Relaxed crystal structures

Bi10Mo3O24 (C2), relaxed in r2SCAN:
{"group": "C2", "cell": {"a": 23.734, "b": 5.658, "c": 8.729, "beta": 95.89}, "sites": [["Bi", "4c", 0.0367, 0.0003, 0.324], ["Bi", "4c", 0.0759, 0.5, 0.5907], ["Bi", "4c", 0.1483, 0.4789, 0.2475], ["Bi", "4c", 0.1929, 0.9182, 0.5458], ["Bi", "4c", 0.2397, 0.4764, 0.8126], ["Mo", "2a", 0, 0.5169, 0], ["Mo", "4c", 0.1265, 0.9575, 0.9251], ["O", "2b", 0, 0.2047, 0.5], ["O", "2b", 0, 0.7186, 0.5], ["O", "4c", 0.0102, 0.3472, 0.8353], ["O", "4c", 0.06, 0.6987, 0.0512], ["O", "4c", 0.0757, 0.892, 0.7666], ["O", "4c", 0.1029, 0.2669, 0.405], ["O", "4c", 0.1086, 0.1364, 0.0813], ["O", "4c", 0.1084, 0.7557, 0.4247], ["O", "4c", 0.171, 0.7153, 0.9892], ["O", "4c", 0.1757, 0.1386, 0.8372], ["O", "4c", 0.1757, 0.5725, 0.6438], ["O", "4c", 0.222, 0.7493, 0.3478], ["O", "4c", 0.2231, 0.2642, 0.313]]}

Sr2ErBiO6 (P21/c), relaxed in r2SCAN:
{"group": "P2_1/c", "cell": {"a": 5.873, "b": 5.973, "c": 10.203, "beta": 125.03}, "sites": [["Sr", "4e", 0.2602, 0.0412, 0.75], ["Er", "2a", 0, 0, 0], ["Bi", "2d", 0.5, 0, 0.5], ["O", "4e", 0.1692, 0.0286, 0.2569], ["O", "4e", 0.2599, 0.7026, 0.0456], ["O", "4e", 0.3478, 0.2146, 0.0474]]}
